Relaxed structures: amorphous SiO2/HfO2 with an oxide layer of 75% Ac and 25% Be

Each slab has the added oxide between SiO2 below and HfO2 above. Learned potentials melted, quenched and relaxed it. DFT then relaxed only its middle, for up to 12 steps.

A slab (Ac6Be2Hf24O107Si24), relaxed in r2SCAN:
163
Lattice="10.5 0 0 0 10.5 0 0 0 29" pbc="T T F"
O 2.17 0.05 5.121
O 4.675 0.869 5.146
O 9.89 1.242 5.08
O 7.197 1.579 5.323
O 4.207 8.718 5.482
O 5.341 3.475 5.601
Si 0.76 0.581 5.773
Si 3.661 10.243 5.75
Si 5.706 1.906 5.865
O 4.379 6.017 5.86
O 2.787 3.875 5.962
Si 8.631 1.666 6.073
Si 4.265 4.461 6.315
Si 4.683 7.5 6.472
O 0.191 9.733 6.48
O 0.354 4.46 6.631
O 1.183 1.843 6.698
O 8.65 3.185 6.662
O 6.298 7.531 6.734
Si 1.56 3.396 6.91
O 8.454 5.859 7.037
O 8.646 0.603 7.315
Si 9.352 4.511 7.266
O 3.704 10.429 7.376
O 5.608 1.663 7.483
Si 7.62 7.162 7.621
O 8.622 8.437 7.618
Si 9.533 9.768 7.622
O 3.813 7.754 7.828
O 4.452 4.374 7.939
Si 4.726 0.668 8.406
O 2.054 3.38 8.455
O 9.582 4.357 8.862
Si 3.214 4.328 9.034
O 2.602 5.831 9.029
O 10.074 9.911 9.106
O 5.755 10.116 9.096
O 7.317 6.872 9.179
Si 3.527 7.122 9.299
O 3.956 1.421 9.618
O 10.235 2.005 9.906
O 1.755 0.193 10.017
O 4.91 6.657 10.024
Si 0.141 0.457 10.215
Si 9.938 3.575 10.256
Si 6.409 6.997 10.509
O 2.764 7.97 10.45
O 3.417 3.94 10.604
Si 5.821 10.025 10.702
Si 3.091 0.616 10.769
O 0.805 4.142 10.985
O 6.497 8.577 11.047
O 8.726 3.907 11.213
O 4.268 10.056 11.271
O 6.557 0.746 11.453
Be 7.401 4.444 11.618
O 10.093 10.451 11.596
Si 2.24 4.368 11.676
O 6.984 6.017 11.653
Si 2.72 7.508 12.043
O 2.582 1.246 12.145
O 2.468 5.881 12.119
O 6.407 3.496 12.307
Ac 9.47 8.412 12.466
Si 6.622 1.937 12.648
O 1.434 8.104 12.804
O 4.033 7.768 12.946
O 2.365 3.522 13.1
O 8.071 1.672 13.287
O 0.198 2.036 13.323
Si 1.79 1.981 13.35
O 5.444 1.536 13.692
O 7.34 8.389 13.813
Ac 5.257 9.591 13.963
Si 9.43 1.33 14.088
O 9.62 10.235 14.242
Ac 6.441 6.207 14.471
O 9.775 7.064 14.584
O 2.335 1.415 14.76
O 8.475 4.726 14.983
O 4.18 5.576 15.051
Be 9.736 5.637 15.149
Ac 4.329 3.224 15.227
Ac 2.144 7.1 15.159
O 3.493 9.207 15.511
O 9.259 1.992 15.567
Ac 8.759 8.862 15.987
O 0.404 5.249 16.118
O 6.246 8.388 16.263
Hf 2.528 0.117 16.43
Hf 8.118 3.392 16.414
O 0.954 8.957 16.421
O 6.475 2.192 16.453
O 6.609 4.941 16.779
O 3.703 1.764 16.98
O 4.38 6.906 18.031
O 9.554 7.133 17.961
O 4.175 10.175 17.97
O 9.441 10.194 18.02
Hf 5.497 1.529 18.117
O 9.181 3.776 18.143
Hf 0.349 5.283 18.094
Hf 5.539 8.636 18.076
O 1.589 0.079 18.199
O 1.591 6.947 18.334
O 4.878 3.545 18.361
Hf 0.529 8.825 18.437
Hf 5.782 5.348 18.513
O 1.952 4.335 18.609
O 6.713 10.268 18.643
O 6.776 7.239 18.961
O 7.319 2.19 19.166
Hf 8.446 0.3 19.547
Hf 2.966 0.094 19.702
Hf 3.243 3.338 19.661
Si 8.424 3.357 19.667
O 7.45 4.796 19.674
Hf 8.565 6.855 19.685
Hf 3.151 7.138 19.66
O 4.59 1.581 20.018
O 2.072 1.823 20.01
O 1.896 8.814 19.978
O 9.486 2.035 20.104
O 4.266 5.342 20.131
O 9.943 5.378 20.072
O 4.467 8.683 20.078
O 9.484 8.751 20.095
O 8.523 0.032 21.746
O 8.533 3.521 21.747
O 8.527 7.031 21.748
O 3.273 0.034 21.752
O 3.282 3.527 21.751
O 3.275 7.037 21.755
O 0.551 0.032 21.946
O 5.801 0.03 21.948
O 0.56 3.529 21.939
O 5.81 3.529 21.939
O 0.553 7.031 21.947
O 5.802 7.032 21.949
Hf 4.689 1.781 22.235
Hf 9.939 1.781 22.232
Hf 4.693 5.278 22.236
Hf 9.944 5.277 22.23
Hf 4.686 8.783 22.24
Hf 9.938 8.782 22.232
Hf 2.022 0.032 23.336
Hf 7.274 0.03 23.332
Hf 2.026 3.529 23.334
Hf 7.277 3.526 23.331
Hf 2.024 7.031 23.337
Hf 7.277 7.029 23.333
O 3.317 1.781 23.709
O 8.567 1.776 23.705
O 3.321 5.28 23.705
O 8.572 5.275 23.699
O 3.315 8.786 23.712
O 8.568 8.781 23.703
O 0.875 1.784 23.761
O 6.127 1.782 23.76
O 0.88 5.278 23.76
O 6.133 5.277 23.76
O 0.875 8.781 23.76
O 6.128 8.78 23.763

A slab (Ac6Be2Hf24O107Si24), relaxed in r2SCAN:
163
Lattice="10.5 0 0 0 10.5 0 0 0 30" pbc="T T F"
O 2.688 8.373 5.48
O 5.634 8.903 5.52
O 8.114 7.74 5.577
O 8.917 5.226 5.812
O 0.233 7.231 5.802
O 9.83 2.774 6.025
O 7.098 3.295 6.229
O 2.514 5.866 6.15
Si 9.237 6.753 6.24
Si 4.132 8.754 6.182
O 1.936 1.716 6.301
Si 1.753 7.309 6.328
Si 7.04 8.724 6.324
O 4.581 2.198 6.49
Si 8.638 3.799 6.526
O 4.945 4.82 6.471
O 7.721 10.191 6.543
O 3.812 10.216 6.79
O 10.269 0.332 6.896
Si 0.407 1.832 6.852
Si 5.612 3.394 6.894
Si 3.354 1.25 7.002
Si 3.883 5.871 7.045
O 4.424 7.41 7.07
Si 8.854 0.055 7.656
O 6.888 8.104 7.846
O 9.16 6.843 7.863
O 1.863 7.658 7.947
O 8.757 3.938 8.153
O 0.353 2.418 8.39
O 8.46 1.379 8.506
O 5.71 3.415 8.498
O 3.043 1.366 8.57
O 3.432 5.638 8.6
Si 8.254 7.881 8.718
O 9.001 9.326 8.7
Si 9.342 2.672 8.984
Si 2.546 6.866 9.225
Si 3.75 1.069 9.957
O 5.332 1.545 10.098
Si 5.686 3.182 10.116
O 1.281 6.243 10.14
O 3.639 9.985 10.082
O 7.949 7.539 10.22
O 3.567 7.563 10.3
O 9.431 2.837 10.561
O 7.098 3.87 10.604
O 2.792 1.802 11.001
O 4.573 3.679 11.211
Si 3.73 8.895 11.24
Si 8.541 3.915 11.39
O 9.511 5.283 11.426
Si 0.24 6.345 11.38
O 10.424 8.021 11.505
Ac 8.141 9.423 11.668
Si 3.542 2.711 12.128
O 5.013 9.414 12.153
O 2.47 8.81 12.256
Si 1.063 8.213 12.73
O 8.224 3.256 12.824
O 6.857 0.666 12.932
O 4.394 1.543 12.925
O 1.054 6.531 12.887
O 2.435 3.39 13.005
Si 5.3 0.24 13.216
O 9.427 0.611 13.247
Be 8.172 1.584 13.511
O 7.982 8.518 13.776
O 7.471 5.89 13.861
O 0.559 9.147 13.901
Be 1.724 2.811 14.296
O 5.105 4.11 14.325
Si 10.489 0.128 14.391
Hf 7.078 4.026 14.402
Si 8.131 7.167 14.618
O 1.167 1.209 14.655
O 0.43 3.766 14.69
O 5.075 10.281 14.739
O 7.91 2.068 14.983
O 9.655 6.715 15.042
Hf 0.8 5.545 15.245
O 2.801 5.562 15.276
Si 3.873 4.325 15.404
O 2.908 2.991 15.466
O 9.71 10.296 15.81
O 7.559 7.491 16.134
Ac 7.163 10.361 16.092
O 7.763 4.434 16.199
Ac 3.356 0.88 16.524
Ac 9.937 2.596 16.706
O 4.654 4.48 16.81
O 5.845 1.751 17.009
O 0.024 5.091 17.041
Hf 8.592 6.164 17.314
O 1.527 8.421 17.325
O 0.878 0.76 17.6
Hf 6.339 3.594 17.645
Hf 10.428 9.464 17.805
O 2.781 2.319 18.376
O 7.107 5.664 18.409
O 8.453 10.24 18.406
O 8.207 2.986 18.508
O 9.49 7.55 18.494
O 3.903 6.877 18.738
Ac 2.774 4.676 18.919
O 3.391 10.179 18.851
Hf 2.535 8.229 19.119
O 5.142 3.7 19.164
Hf 1.673 1.157 19.513
O 0.764 9.662 19.633
O 0.351 2.666 19.65
O 1.38 6.801 19.938
O 6.063 9.16 19.95
Hf 9.047 3.248 20.285
Ac 5.725 6.64 20.331
Hf 7.748 10.205 20.259
O 9.568 5.204 20.351
Hf 10.021 7.047 20.451
O 5.987 1.216 20.612
Hf 4.478 10.287 20.585
O 7.163 4.377 20.933
O 3.104 1.292 21.048
Hf 5.575 3.194 20.971
O 8.513 8.44 21.023
O 3.458 8.547 21.012
O 8.54 1.422 21.062
O 3.901 4.739 21.061
O 4.578 3.139 22.721
O 9.829 3.131 22.723
O 4.584 6.631 22.721
O 9.833 6.634 22.72
O 4.583 10.129 22.723
O 9.832 10.131 22.722
O 2.053 3.132 22.918
O 7.303 3.133 22.917
O 2.059 6.635 22.912
O 7.308 6.634 22.92
O 2.056 10.133 22.918
O 7.306 10.132 22.914
Hf 3.169 1.383 23.207
Hf 8.42 1.383 23.206
Hf 3.172 4.884 23.204
Hf 8.42 4.883 23.206
Hf 3.175 8.384 23.206
Hf 8.425 8.383 23.207
Hf 0.583 3.131 24.306
Hf 5.832 3.133 24.304
Hf 0.59 6.633 24.302
Hf 5.837 6.633 24.306
Hf 0.587 10.13 24.306
Hf 5.84 10.131 24.305
O 1.733 1.382 24.733
O 4.543 1.389 24.675
O 6.983 1.381 24.73
O 9.792 1.384 24.679
O 1.733 4.883 24.728
O 4.54 4.886 24.681
O 6.982 4.882 24.731
O 9.793 4.886 24.677
O 1.74 8.381 24.729
O 4.548 8.382 24.68
O 6.989 8.384 24.732
O 9.799 8.384 24.68

A slab (Ac6Be2Hf24O107Si24), relaxed in r2SCAN:
163
Lattice="10.5 0 0 0 10.5 0 0 0 29" pbc="T T F"
O 8.064 9.692 5.006
O 6.904 7.275 5.247
O 8.141 2.042 5.447
O 1.685 6.778 5.517
O 9.667 7.594 5.521
O 1.143 9.414 5.511
O 4.306 6.373 5.643
Si 8.178 8.204 5.711
O 1.596 1.596 5.825
O 2.412 4.269 5.885
Si 8.206 0.493 6.001
Si 0.683 7.931 6.045
O 10.346 3.455 6.2
Si 2.838 5.842 6.171
Si 5.647 7.048 6.299
Si 0.858 0.258 6.393
O 9.749 0.4 6.515
Si 1.409 3.101 6.458
Si 8.802 3.103 6.524
O 8.108 4.556 6.699
O 5.395 8.51 7.029
O 6.993 0.261 7.096
O 7.948 8.412 7.332
O 6.148 6.028 7.448
O 0.767 7.976 7.675
O 2.857 6.079 7.765
Si 6.639 9.309 7.764
O 8.52 2.298 7.92
O 1.36 10.481 7.916
O 1.627 2.932 8.045
Si 7.375 5.182 8.016
Si 0.899 9.18 8.766
O 6.852 3.969 8.95
O 8.384 6.134 8.871
Si 7.524 2.514 9.208
Si 2.142 6.7 9.173
O 3.545 1.841 9.268
O 6.109 1.689 9.364
O 6.725 9.025 9.374
Si 2.061 2.433 9.541
O 0.584 6.192 9.518
O 2.143 8.327 9.479
O 10.4 9.704 9.873
Si 9.562 6.234 10.118
Si 4.811 2.229 10.176
O 3.174 6.06 10.227
Si 7.385 7.758 10.171
O 1.255 1.33 10.41
O 8.371 2.255 10.508
O 8.963 7.77 10.497
O 2.176 3.671 10.605
O 4.731 3.826 10.589
Si 3.394 4.691 11.027
O 6.475 6.83 10.999
Si 0.486 0.079 11.131
O 9.234 5.252 11.293
Be 8.374 1.021 11.37
O 4.683 1.429 11.588
O 9.734 0.577 11.962
O 7.175 0.464 12.123
O 1.51 9.749 12.081
O 3.451 5.07 12.592
Si 5.922 1.285 12.675
Ac 7.291 5.219 12.794
O 3.12 7.707 12.857
O 6.362 2.741 13.19
Si 1.875 8.672 13.341
Ac 2.586 1.537 13.729
Si 3.672 6.357 13.663
O 5.111 0.466 13.849
O 0.557 7.828 13.786
O 5.243 6.203 14.123
Ac 9.04 1.494 14.271
O 0.669 2.563 14.37
O 2.327 9.669 14.531
O 7.846 6.837 14.554
O 8.169 3.782 14.874
O 8.677 9.294 14.937
O 2.77 6.316 14.973
O 3.401 3.215 15.074
Hf 9.666 7.595 15.205
Si 5.569 0.013 15.384
O 7.018 0.681 15.611
O 5.433 8.923 15.59
Ac 5.63 3.287 15.693
Ac 1.488 4.482 15.916
O 9.695 5.607 16.001
Hf 6.347 7.076 15.993
O 4.563 0.861 16.344
Si 8.497 4.551 16.292
O 9.562 0.962 16.473
O 7.033 5.213 16.631
Ac 2.872 8.437 16.763
Hf 8.352 9.8 16.857
O 10.056 8.498 16.963
O 4.784 6.638 17.264
O 8.785 3.44 17.467
O 1.427 6.522 17.47
O 7.46 7.832 17.52
O 1.149 2.994 17.853
O 5.907 2.909 18.029
O 1.335 10.117 17.961
Hf 10.023 1.831 18.186
O 6.805 10.421 18.151
Be 0.069 9.199 18.404
Hf 5.044 1.042 18.453
O 3.92 9.923 18.623
O 9.423 10.31 18.628
Hf 4.51 6.411 19.21
O 3.058 4.989 19.263
O 3.034 7.665 19.328
O 3.331 1.759 19.421
Hf 7.281 3.606 19.426
O 8.317 5.277 19.394
Hf 1.353 6.59 19.396
Hf 7.523 7.118 19.523
O 8.571 1.993 19.631
Hf 2.015 3.346 19.626
Hf 2.264 10.449 19.618
O 0.566 8.447 19.812
Hf 7.819 0.071 19.859
O 5.718 7.927 19.931
O 0.752 1.489 19.994
O 5.79 4.993 20.034
O 6.061 1.334 20.148
O 0.591 4.809 20.08
O 8.432 8.628 20.169
O 1.802 3.182 21.678
O 7.058 3.179 21.686
O 1.807 6.678 21.678
O 7.058 6.672 21.683
O 1.802 10.175 21.677
O 7.052 10.181 21.685
O 4.528 3.178 21.871
O 9.778 3.182 21.882
O 4.53 6.678 21.88
O 9.779 6.682 21.875
O 4.526 10.181 21.88
O 9.772 10.178 21.869
Hf 0.388 1.428 22.158
Hf 5.643 1.43 22.169
Hf 0.393 4.932 22.163
Hf 5.645 4.927 22.166
Hf 0.392 8.432 22.16
Hf 5.641 8.429 22.166
Hf 3.055 3.178 23.262
Hf 8.306 3.179 23.273
Hf 3.055 6.677 23.266
Hf 8.308 6.678 23.268
Hf 3.052 10.178 23.265
Hf 8.306 10.178 23.267
O 1.756 1.428 23.631
O 7.009 1.432 23.645
O 1.757 4.933 23.64
O 7.009 4.928 23.644
O 1.759 8.43 23.635
O 7.011 8.428 23.636
O 4.197 1.433 23.69
O 9.451 1.424 23.686
O 4.199 4.924 23.685
O 9.453 4.933 23.691
O 4.2 8.428 23.69
O 9.454 8.431 23.688

A slab (Ac6Be2Hf24O107Si24), relaxed in r2SCAN:
163
Lattice="10.5 0 0 0 10.5 0 0 0 30" pbc="T T F"
O 3.106 8.949 5.481
O 0.48 10.253 5.51
O 5.95 8.423 5.632
O 4.925 0.256 5.961
O 8.492 9.428 6.068
O 8.967 1.576 6.21
Si 4.584 9.181 6.158
Si 1.683 9.349 6.204
O 7.892 6.78 6.307
Si 9.61 0.079 6.388
Si 7.364 8.308 6.476
O 0.907 7.991 6.597
O 6.48 2.259 6.724
O 8.209 4.13 6.9
O 10.202 5.732 7.019
Si 8.014 2.541 7.132
Si 5.309 1.259 7.165
Si 8.597 5.654 7.251
O 3.987 2.076 7.534
O 2.145 10.183 7.516
Si 0.682 6.831 7.675
O 4.511 8.769 7.753
O 10.131 0.107 7.945
O 2.105 6.207 8.047
O 7.072 8.589 8.059
O 5.833 0.377 8.428
Si 1.116 0.447 8.509
O 1.533 2.036 8.494
O 8.243 2.182 8.704
Si 3.064 2.583 8.732
Si 5.747 9.278 8.698
O 3.358 4.165 8.799
O 8.265 6.064 8.8
O 0.012 7.313 9.08
Si 2.675 5.5 9.367
Si 9.253 6.782 9.931
O 0.816 10.088 9.908
O 8.618 10.416 9.934
O 3.799 6.381 10.075
Si 8.232 1.448 10.187
O 3.511 1.96 10.157
O 5.475 9.257 10.286
O 1.532 5.096 10.421
Si 9.853 9.618 10.622
O 9.049 8.182 10.736
O 6.705 1.254 10.902
O 9.655 5.736 11.082
O 9.364 1.999 11.267
Si 5.735 0.027 11.355
Si 3.125 1.686 11.691
Si 0.668 5.578 11.707
O 1.543 1.428 11.868
O 4.256 0.45 11.981
Ac 4.701 7.037 12.027
O 10.093 10.157 12.136
Si 10.454 1.245 12.347
O 1.255 7.018 12.3
O 6.378 9.544 12.473
O 6.577 5.707 12.625
O 3.565 2.884 12.714
O 0.681 4.491 12.834
O 2.599 8.979 13.484
Si 1.952 7.511 13.719
O 10.284 1.67 13.883
O 3.235 6.51 14.012
Be 3.545 10.088 13.954
Si 6.949 6.093 14.121
Si 6.432 9.186 14.05
Si 3.363 2.61 14.313
O 6.256 7.586 14.279
O 3.055 1.008 14.431
O 4.953 9.642 14.63
Ac 9.965 4.014 14.694
O 8.439 6.098 14.711
O 7.586 3.02 14.834
O 7.708 9.723 14.767
O 4.853 2.774 15.063
O 2.297 3.485 15.127
O 1.032 7.278 15.052
O 5.992 5.19 15.161
Si 6.237 3.62 15.395
Ac 1.385 0.791 16.325
Ac 8.148 0.916 16.319
Ac 2.617 5.799 16.321
O 10.026 9.897 16.397
Ac 9.45 7.646 16.509
Hf 4.997 9.302 16.72
O 5.592 0.699 16.821
Be 4.896 2.063 16.794
O 3.042 9.554 16.818
O 0.049 5.222 16.939
O 10.051 2.56 16.995
O 6.19 3.25 17.011
O 6.89 8.602 17.257
O 3.542 2.449 17.486
O 4.13 7.492 17.675
Hf 10.087 3.904 18.398
O 8.268 5.196 18.565
O 1.405 7.254 18.644
O 8.299 0.113 18.74
O 1.569 10.306 18.695
O 4.843 4.972 18.789
Hf 2.859 8.705 18.769
Hf 6.67 3.88 18.897
O 1.67 4.4 18.884
O 4.965 9.682 18.956
Hf 7.131 9.026 19.143
Hf 3.487 3.425 19.165
O 8.252 2.778 19.285
O 8.809 7.868 19.279
O 5.435 2.436 19.627
O 0.068 2.197 19.857
Hf 1.596 6.01 20.198
Hf 4.807 0.664 20.349
Hf 8.749 1.129 20.316
Hf 8.336 6.272 20.28
O 6.502 7.442 20.323
Hf 1.385 0.779 20.35
O 3.07 1.967 20.404
Hf 4.872 6.284 20.354
O 3.231 7.366 20.4
O 10.176 5.312 20.616
O 6.678 4.913 20.767
O 3.135 10.004 20.823
O 6.741 10.431 20.809
O 3.26 4.861 20.85
O 10.17 10.268 20.889
O 1.433 0.875 22.458
O 4.934 0.875 22.462
O 8.434 0.876 22.461
O 1.435 6.127 22.467
O 4.934 6.123 22.464
O 8.438 6.127 22.464
O 1.437 3.6 22.657
O 4.936 3.596 22.658
O 8.437 3.6 22.661
O 1.437 8.848 22.66
O 4.937 8.846 22.656
O 8.436 8.848 22.658
Hf 3.187 4.713 22.947
Hf 6.687 4.712 22.946
Hf 10.187 4.715 22.949
Hf 3.188 9.961 22.942
Hf 6.688 9.963 22.945
Hf 10.185 9.963 22.942
Hf 1.437 2.125 24.044
Hf 4.936 2.124 24.047
Hf 8.436 2.125 24.047
Hf 4.936 7.375 24.048
Hf 8.436 7.376 24.049
Hf 1.435 7.377 24.052
O 3.186 0.829 24.412
O 6.687 0.829 24.419
O 10.186 0.83 24.414
O 3.188 6.08 24.42
O 6.687 6.08 24.417
O 10.185 6.081 24.423
O 3.186 3.271 24.472
O 6.685 3.27 24.473
O 10.189 3.27 24.471
O 3.187 8.522 24.472
O 6.684 8.521 24.472
O 10.185 8.524 24.471

A slab (Ac6Be2Hf24O107Si24), relaxed in r2SCAN:
163
Lattice="10.5 0 0 0 10.5 0 0 0 29" pbc="T T F"
O 5.563 3.87 5.206
O 8.309 4.967 5.22
O 2.836 3.386 5.44
O 0.028 6.51 5.479
O 0.514 9.245 5.595
O 0.252 3.848 5.703
O 1.137 1.319 5.898
Si 7.028 4.199 5.908
Si 9.777 5.136 5.942
O 6.629 0.207 6.1
O 9.182 0.542 6.119
O 7.637 2.713 6.116
Si 4.324 3.213 6.082
O 4.456 1.588 6.211
Si 1.472 2.885 6.176
Si 0.607 7.782 6.309
O 4.326 9.26 6.259
Si 0.201 0.11 6.431
Si 7.81 1.194 6.616
O 2.194 7.564 6.628
Si 5.103 0.162 6.652
O 6.644 5.121 7.203
Si 3.623 8.075 7.198
O 4.559 6.758 7.412
O 4.365 4.037 7.504
O 9.522 5.233 7.529
O 10.154 7.907 7.633
O 1.792 2.909 7.768
Si 5.218 5.362 7.971
O 0.399 10.289 8.052
O 7.838 1.337 8.217
O 5.194 0.178 8.26
O 3.38 8.829 8.624
Si 10.381 8.952 8.865
Si 9.629 4.731 9.111
O 8.325 3.787 9.197
O 5.907 2.682 9.339
Si 4.716 9.542 9.294
Si 7.512 2.411 9.411
Si 1.705 2.876 9.369
O 6.056 8.627 9.38
O 8.845 8.888 9.44
O 0.48 3.925 9.582
O 5.113 5.176 9.576
O 3.184 3.305 9.933
O 1.35 1.441 10.062
Si 4.791 3.626 10.066
O 0.897 9.166 10.118
O 9.598 5.915 10.248
Si 7.441 8.721 10.247
O 4.204 10.082 10.694
Si 0.946 0.113 10.917
O 8.013 1.948 10.88
O 7.338 7.387 11.126
O 7.374 10.032 11.184
O 9.973 0.281 11.586
O 5.16 3.49 11.617
Si 8.368 0.666 11.798
Si 9.884 6.112 11.871
O 2.016 10.402 12.13
Si 3.658 10.228 12.209
O 0.12 7.517 12.279
O 0.371 5.03 12.55
O 4.339 1.127 12.681
Si 7.172 7.044 12.721
O 8.512 6.005 12.822
Si 4.721 2.687 12.938
Ac 2.321 6.508 13.046
O 4.04 8.945 13.091
O 5.844 6.274 13.168
O 8.2 0.711 13.38
O 3.407 3.547 13.413
O 7.491 8.389 13.552
O 5.901 2.658 13.997
Ac 9.732 9.139 14.146
Be 3.739 8.815 14.754
Si 2.656 3.544 14.888
O 1.932 4.983 14.934
O 2.339 8.047 14.872
Ac 6.236 10.328 14.874
Ac 9.682 5.03 15.015
O 1.623 2.3 15.055
O 3.699 10.444 15.115
Be 6.765 2.752 15.219
Ac 5.566 5.692 15.474
O 7.637 3.921 15.631
O 10.454 7.175 15.622
O 7.749 6.619 15.748
O 4.886 8.154 15.703
O 3.928 3.412 15.91
Hf 2.129 0.546 15.992
O 8.303 9.54 16.125
O 0.595 9.812 16.21
O 6.732 1.771 16.387
Hf 1.415 7.878 16.71
Hf 7.6 7.986 17.104
O 3.072 6.8 17.322
O 9.659 2.073 17.357
O 2.76 9.525 17.546
O 2.362 1.699 17.601
Hf 7.848 3.072 17.59
O 6.026 9.548 17.63
O 9.624 4.543 17.662
O 5.868 4.119 17.768
O 6.022 6.846 17.816
Hf 4.08 3.11 17.934
O 2.385 4.231 17.903
Hf 4.417 8.261 17.938
Hf 0.709 3.056 18.247
O 8.846 7.481 18.506
O 0.861 6.813 18.576
Ac 9.515 10.477 18.736
O 7.447 1.699 18.987
O 4.402 1.52 19.058
Hf 2.508 5.818 19.182
Hf 9.613 5.815 19.232
Hf 2.501 0.286 19.292
Hf 6.075 0.277 19.277
Hf 5.849 5.509 19.307
O 4.235 6.873 19.545
O 0.863 1.648 19.551
O 7.773 4.711 19.578
O 4.208 4.308 19.689
O 1.016 9.508 19.704
O 4.26 9.549 19.696
O 0.718 4.483 19.776
O 7.584 9.54 19.793
O 2.507 0.298 21.375
O 6.012 0.295 21.375
O 9.51 0.299 21.376
O 2.516 5.548 21.389
O 6.015 5.547 21.389
O 9.517 5.552 21.395
O 2.511 3.021 21.58
O 6.014 3.02 21.577
O 9.513 3.025 21.584
O 2.515 8.268 21.572
O 6.013 8.266 21.573
O 9.514 8.271 21.581
Hf 0.764 4.139 21.876
Hf 4.263 4.136 21.869
Hf 7.763 4.138 21.874
Hf 0.765 9.386 21.857
Hf 4.264 9.384 21.855
Hf 7.762 9.384 21.859
Hf 2.51 1.546 22.963
Hf 6.011 1.546 22.962
Hf 9.51 1.546 22.965
Hf 2.517 6.802 22.971
Hf 6.014 6.8 22.971
Hf 9.516 6.803 22.977
O 0.759 0.251 23.332
O 4.262 0.253 23.327
O 7.76 0.252 23.332
O 4.267 5.505 23.344
O 7.764 5.505 23.349
O 0.761 2.693 23.398
O 4.261 2.694 23.393
O 7.76 2.693 23.396
O 0.771 5.505 23.352
O 0.768 7.949 23.391
O 4.265 7.95 23.391
O 7.762 7.948 23.393

A slab (Ac6Be2Hf24O107Si24), relaxed in r2SCAN:
163
Lattice="10.5 0 0 0 10.5 0 0 0 29" pbc="T T F"
O 8.124 0.929 5.091
O 7.974 6.078 5.235
O 9.106 3.44 5.292
O 7.489 8.835 5.308
O 5.513 0.102 5.404
O 0.269 1.223 5.363
Si 9.298 1.867 5.729
Si 7.098 10.354 5.753
O 2.879 0.58 5.903
O 4.642 2.486 5.996
Si 8.251 4.642 6.013
O 5.643 7.14 6.028
Si 7.268 7.373 5.988
O 6.774 4.021 6.213
O 1.047 9.253 6.168
Si 1.318 0.357 6.284
Si 4.408 0.924 6.288
O 4.247 4.987 6.25
O 2.831 7.26 6.347
Si 5.257 3.793 6.682
Si 4.265 6.544 6.67
Si 1.547 7.996 7.074
O 9.171 1.807 7.349
O 7.22 0.104 7.365
O 9.016 5.047 7.403
O 0.276 7.023 7.357
O 8.074 7.434 7.422
O 1.049 0.831 7.82
O 4.71 0.629 7.878
Si 9.333 6.546 7.977
O 5.75 8.758 8.181
O 5.366 3.629 8.295
O 4.401 6.579 8.292
Si 6.03 10.327 8.418
Si 10.263 1.562 8.502
O 2.059 8.61 8.481
Si 4.183 8.11 8.813
O 2.837 3.448 8.855
O 0.214 3.001 9.085
Si 4.316 3.842 9.514
O 9.383 6.404 9.572
O 9.626 0.639 9.682
O 6.397 0.221 9.907
Si 1.579 3.279 9.88
O 4.197 5.258 10.32
O 4.216 7.996 10.404
O 9.897 8.644 10.632
O 4.844 2.869 10.725
O 1.861 1.987 10.8
O 1.439 4.593 10.797
Si 9.408 7.144 11.005
Si 9.644 10.181 10.982
O 6.922 4.593 11.17
Si 4.239 6.578 11.271
Si 6.803 0.452 11.439
Si 6.138 3.314 11.642
O 7.089 1.999 11.742
O 8.044 7.075 11.826
O 8.206 10.207 11.773
O 0.299 0.165 11.998
Si 1.452 5.612 12.041
O 0.064 6.467 11.98
O 2.937 0.013 12.104
Si 1.67 1.035 12.073
Be 6.977 5.878 12.054
O 2.789 6.555 12.051
O 5.484 6.589 12.264
O 5.645 10.327 12.378
Si 4.169 10.196 13.11
O 5.561 3.499 13.196
O 1.567 1.852 13.446
O 1.477 4.915 13.486
O 7.345 5.415 13.656
O 4.153 8.723 13.7
Ac 6.685 8.169 14.15
O 4.05 0.799 14.318
Si 6.299 4.431 14.388
Ac 3.231 3.363 14.498
Ac 9.74 5.468 14.716
O 6.573 0.38 15.137
O 5.058 5.122 15.128
Ac 3.035 7.029 15.169
Be 5.202 1.008 15.341
O 7.086 3.413 15.405
O 0.583 7.17 15.431
Ac 1.269 0.412 15.463
O 9.392 0.071 15.612
O 8.32 7.225 15.553
Hf 8.09 1.503 15.735
O 9.609 2.984 16.178
O 4.924 2.165 16.328
O 2.47 4.911 16.264
O 5.446 8.095 16.272
O 2.448 9.02 16.34
O 2.113 2.314 16.534
Ac 9.598 8.404 17.108
Hf 5.921 3.249 17.573
O 7.67 1.852 17.671
Hf 2.336 3.765 17.807
O 7.568 4.549 18.019
O 0.806 10.319 17.971
Hf 9.241 3.418 18.063
O 0.453 4.534 18.127
Hf 5.633 8.681 18.064
O 7.455 9.631 18.065
O 4.179 10.171 18.136
O 4.321 4.38 18.161
Hf 2.416 8.954 18.277
O 1.125 7.492 18.646
O 3.821 7.521 18.617
O 9.168 6.909 19.073
O 5.697 2.053 19.205
O 6.158 7.059 19.189
O 2.392 2.034 19.334
O 9.574 1.961 19.347
Hf 7.67 0.508 19.468
Hf 4.32 5.839 19.596
Hf 0.439 5.944 19.615
Hf 0.671 0.802 19.664
Hf 4.138 0.92 19.671
Hf 7.627 5.812 19.653
O 2.397 5.048 19.948
O 9.333 4.604 20.138
O 2.385 9.999 20.134
O 5.893 10.069 20.13
O 9.385 10.062 20.111
O 5.909 4.714 20.204
O 4.136 0.679 21.749
O 0.636 0.672 21.752
O 7.636 0.679 21.751
O 0.64 5.922 21.756
O 4.137 5.931 21.753
O 7.635 5.932 21.756
O 0.638 3.396 21.946
O 4.137 3.404 21.949
O 7.64 3.406 21.944
O 0.636 8.646 21.937
O 7.636 8.653 21.949
O 4.138 8.653 21.951
Hf 2.387 4.518 22.238
Hf 5.888 4.522 22.234
Hf 9.39 4.52 22.238
Hf 2.385 9.766 22.23
Hf 5.886 9.77 22.236
Hf 9.387 9.769 22.231
Hf 0.636 1.929 23.337
Hf 4.136 1.931 23.334
Hf 7.637 1.935 23.333
Hf 0.637 7.184 23.335
Hf 4.136 7.181 23.34
Hf 7.636 7.185 23.34
O 2.385 0.636 23.702
O 5.884 0.641 23.705
O 9.385 0.639 23.704
O 2.389 5.889 23.71
O 5.885 5.891 23.708
O 9.387 5.891 23.709
O 2.385 3.078 23.767
O 5.889 3.082 23.759
O 9.387 3.081 23.764
O 2.381 8.331 23.761
O 5.887 8.333 23.768
O 9.39 8.333 23.76
